Relaxed structures from a DFT study of these cases:
- Ge in place of one Co atom 0.2 Å below the Al/Co-terminated CoAl(110) surface
- Ge in place of one Co atom 2.1 Å below the Al/Co-terminated CoAl(110) surface
- Ge in place of one Co atom 4.1 Å below the Al/Co-terminated CoAl(110) surface

They can include metastable forms, forms that only their symmetry keeps from distorting, and reference structures, such as a clean host or a free molecule. Many lattices were held, and may come from another functional. Learned potentials proposed many of the starting structures, and made any amorphous part.

A slab (36 Al, 35 Co and 1 Ge atoms), relaxed in rev-vdW-DF2 with the first 24 atoms held:
72
Lattice="8.509 0 0 -2.8363 8.0223 0 0 0 23.5" pbc="T T F"
Al 0 0 5.5
Co 6.145 0.669 5.5
Al 3.782 1.337 5.5
Co 1.418 2.006 5.5
Al -0.945 2.674 5.5
Co 5.2 3.343 5.5
Al 2.836 4.011 5.5
Co 0.473 4.68 5.5
Al -1.891 5.348 5.5
Co 4.255 6.017 5.5
Al 1.891 6.685 5.5
Co -0.473 7.354 5.5
Co 4.255 0 7.506
Al 1.891 0.669 7.506
Co -0.473 1.337 7.506
Al 5.673 2.006 7.506
Co 3.309 2.674 7.506
Al 0.945 3.343 7.506
Co -1.418 4.011 7.506
Al 4.727 4.68 7.506
Co 2.364 5.348 7.506
Al 0 6.017 7.506
Co -2.364 6.685 7.506
Al 3.782 7.354 7.506
Al 0 0 9.504
Co 6.146 0.666 9.515
Al 3.78 1.337 9.502
Co 1.416 2.003 9.512
Al -0.945 2.672 9.508
Co 5.201 3.343 9.516
Al 2.836 4.011 9.501
Co 0.471 4.679 9.516
Al -1.891 5.351 9.508
Co 4.256 6.019 9.512
Al 1.892 6.685 9.502
Co -0.473 7.356 9.515
Co 4.254 0 11.505
Al 1.882 0.667 11.534
Co -0.469 1.327 11.515
Al 5.673 2.006 11.519
Co 3.304 2.673 11.504
Al 0.944 3.342 11.52
Co -1.418 4.011 11.517
Al 4.729 4.681 11.52
Co 2.369 5.35 11.504
Al -0.001 6.017 11.519
Co -2.367 6.695 11.515
Al 3.79 7.356 11.534
Co 6.157 0.694 13.522
Al 3.765 1.321 13.505
Co 1.398 2.016 13.525
Al -0.944 2.682 13.501
Co 5.208 3.341 13.52
Al 2.836 4.012 13.516
Co 0.464 4.682 13.519
Al 6.617 5.341 13.501
Co 4.274 6.007 13.525
Al 1.907 6.702 13.505
Co -0.485 7.328 13.522
Al 0 0 13.61
Co 4.254 0 15.433
Co 3.324 2.621 15.42
Co 2.347 5.401 15.42
Co -0.525 1.52 15.493
Co 6.196 6.502 15.493
Al 1.851 0.644 15.649
Al 5.575 1.925 15.643
Al 1.101 3.37 15.635
Al 4.569 4.653 15.636
Al 0.095 6.098 15.643
Al 3.821 7.379 15.649
Ge 7.089 4.012 16.096

A slab (36 Al, 35 Co and 1 Ge atoms), relaxed in rev-vdW-DF2 with the first 24 atoms held:
72
Lattice="8.509 0 0 -2.8363 8.0223 0 0 0 23.5" pbc="T T F"
Al 0 0 5.5
Co 6.145 0.669 5.5
Al 3.782 1.337 5.5
Co 1.418 2.006 5.5
Al -0.945 2.674 5.5
Co 5.2 3.343 5.5
Al 2.836 4.011 5.5
Co 0.473 4.68 5.5
Al -1.891 5.348 5.5
Co 4.255 6.017 5.5
Al 1.891 6.685 5.5
Co -0.473 7.354 5.5
Co 4.255 0 7.506
Al 1.891 0.669 7.506
Co -0.473 1.337 7.506
Al 5.673 2.006 7.506
Co 3.309 2.674 7.506
Al 0.945 3.343 7.506
Co -1.418 4.011 7.506
Al 4.727 4.68 7.506
Co 2.364 5.348 7.506
Al 0 6.017 7.506
Co -2.364 6.685 7.506
Al 3.782 7.354 7.506
Al 0.003 0.001 9.503
Co 6.144 0.673 9.516
Al 3.787 1.339 9.51
Co 1.418 2.006 9.514
Al 7.558 2.672 9.51
Co 5.201 3.338 9.515
Al 2.833 4.01 9.503
Co 0.459 4.673 9.501
Al -1.89 5.349 9.501
Co 4.254 6.017 9.531
Al 1.89 6.685 9.501
Co -0.459 7.361 9.501
Al 1.905 0.678 11.516
Co 8.028 1.325 11.522
Co 3.317 2.686 11.522
Al 0.931 3.333 11.515
Co 7.078 4.014 11.523
Al 4.728 4.684 11.518
Co 2.344 5.338 11.498
Al 0 6.017 11.507
Co -2.344 6.695 11.497
Al 3.782 7.349 11.518
Co 1.431 8.02 11.523
Al 5.672 2.006 11.56
Al 0.053 0.067 13.532
Co 6.162 0.614 13.541
Co 1.417 2.005 13.512
Co 5.182 3.399 13.541
Al 2.782 3.942 13.532
Co 0.497 4.667 13.506
Al -1.792 5.336 13.531
Al 1.793 6.697 13.531
Co -0.498 7.366 13.506
Al 3.796 1.344 13.552
Al 7.549 2.667 13.552
Ge 4.255 6.013 13.945
Co 8.027 1.319 15.475
Co 3.316 2.692 15.476
Co 7.081 4.022 15.469
Co 2.447 5.376 15.466
Co 6.06 6.655 15.466
Co 1.426 8.012 15.469
Al -0.001 6.016 15.646
Al 1.895 0.665 15.655
Al 5.672 2.005 15.677
Al 0.94 3.345 15.655
Al 4.771 4.562 16.113
Al 3.737 7.47 16.11

A slab (36 Al, 35 Co and 1 Ge atoms), relaxed in rev-vdW-DF2 with the first 24 atoms held:
72
Lattice="8.509 0 0 -2.8363 8.0223 0 0 0 23.5" pbc="T T F"
Al 0 0 5.5
Co 6.145 0.669 5.5
Al 3.782 1.337 5.5
Co 1.418 2.006 5.5
Al -0.945 2.674 5.5
Co 5.2 3.343 5.5
Al 2.836 4.011 5.5
Co 0.473 4.68 5.5
Al -1.891 5.348 5.5
Co 4.255 6.017 5.5
Al 1.891 6.685 5.5
Co -0.473 7.354 5.5
Co 4.255 0 7.506
Al 1.891 0.669 7.506
Co -0.473 1.337 7.506
Al 5.673 2.006 7.506
Co 3.309 2.674 7.506
Al 0.945 3.343 7.506
Co -1.418 4.011 7.506
Al 4.727 4.68 7.506
Co 2.364 5.348 7.506
Al 0 6.017 7.506
Co -2.364 6.685 7.506
Al 3.782 7.354 7.506
Al 0.003 0.002 9.5
Co 6.148 0.663 9.519
Al 3.787 1.341 9.513
Co 1.418 2.006 9.516
Al 7.557 2.673 9.51
Co 5.197 3.348 9.521
Al 2.835 4.009 9.502
Co 0.46 4.672 9.499
Al -1.89 5.347 9.499
Co 4.255 6.016 9.524
Al 1.89 6.686 9.501
Co -0.458 7.361 9.503
Al 1.905 0.675 11.521
Co 8.03 1.322 11.518
Al 5.671 2.001 11.52
Co 3.315 2.694 11.53
Al 0.936 3.344 11.521
Co 7.07 4.018 11.522
Co 2.341 5.338 11.479
Al 0.003 6.012 11.513
Co -2.333 6.694 11.478
Co 1.434 8.014 11.527
Al 4.711 4.721 11.564
Al 3.793 7.316 11.557
Co 6.127 0.668 13.517
Al 3.779 1.331 13.541
Co 1.43 2.016 13.504
Al -0.931 2.679 13.522
Co 5.194 3.323 13.502
Al 2.856 4.076 13.537
Co 0.479 4.691 13.51
Al 6.565 5.374 13.52
Al 1.946 6.651 13.515
Co -0.456 7.345 13.511
Al 5.65 7.964 13.487
Co 8.011 1.251 15.404
Co -1.427 4.051 15.419
Al 1.844 0.665 15.525
Co 3.316 2.707 15.491
Co 2.345 5.379 15.507
Co 6.123 6.715 15.468
Co 1.471 7.999 15.507
Al 5.742 2.06 15.565
Al 0.909 3.319 15.631
Al 4.732 4.697 15.614
Al -0.023 6.026 15.628
Ge 3.796 7.321 15.689
Al 3.767 1.359 17.317

A slab (36 Al, 35 Co and 1 Ge atoms), relaxed in rev-vdW-DF2 with the first 24 atoms held:
72
Lattice="8.509 0 0 -2.8363 8.0223 0 0 0 23.5" pbc="T T F"
Al 0 0 5.5
Co 6.145 0.669 5.5
Al 3.782 1.337 5.5
Co 1.418 2.006 5.5
Al -0.945 2.674 5.5
Co 5.2 3.343 5.5
Al 2.836 4.011 5.5
Co 0.473 4.68 5.5
Al -1.891 5.348 5.5
Co 4.255 6.017 5.5
Al 1.891 6.685 5.5
Co -0.473 7.354 5.5
Co 4.255 0 7.506
Al 1.891 0.669 7.506
Co -0.473 1.337 7.506
Al 5.673 2.006 7.506
Co 3.309 2.674 7.506
Al 0.945 3.343 7.506
Co -1.418 4.011 7.506
Al 4.727 4.68 7.506
Co 2.364 5.348 7.506
Al 0 6.017 7.506
Co -2.364 6.685 7.506
Al 3.782 7.354 7.506
Al 0 0 9.505
Co 6.146 0.67 9.53
Al 3.768 1.371 9.453
Co 1.421 2.006 9.531
Al -0.941 2.677 9.508
Co 5.195 3.339 9.529
Al 2.837 4.011 9.534
Co 0.479 4.683 9.529
Al 6.615 5.345 9.508
Co 4.252 6.016 9.531
Al 1.906 6.651 9.453
Co -0.473 7.353 9.53
Al 1.785 0.696 11.546
Co 8.005 1.349 11.534
Al 5.72 2.088 11.546
Co -1.417 4.011 11.535
Al -0.047 5.934 11.546
Co -2.33 6.674 11.534
Al 3.89 7.326 11.546
Co 3.32 2.635 11.551
Al 0.956 3.346 11.553
Al 4.719 4.676 11.553
Co 2.355 5.388 11.551
Ge 1.419 8.021 11.63
Co 6.118 0.657 13.517
Co 1.416 2.007 13.544
Co 5.2 3.347 13.544
Co 0.476 4.676 13.544
Co 4.261 6.015 13.544
Co -0.44 7.366 13.516
Al 0.002 0 13.576
Al 7.562 2.668 13.576
Al 2.838 4.011 13.589
Al -1.885 5.355 13.576
Al 3.757 1.416 13.716
Al 1.921 6.607 13.717
Co 4.258 0.001 15.531
Co -0.469 1.33 15.491
Co -1.415 4.012 15.481
Co -2.361 6.693 15.491
Co 3.292 2.725 15.571
Co 2.387 5.298 15.571
Al 1.893 0.674 15.715
Al 5.68 2.011 15.716
Al 0.924 3.334 15.714
Al 4.754 4.688 15.714
Al 0.001 6.012 15.716
Al 3.787 7.349 15.716
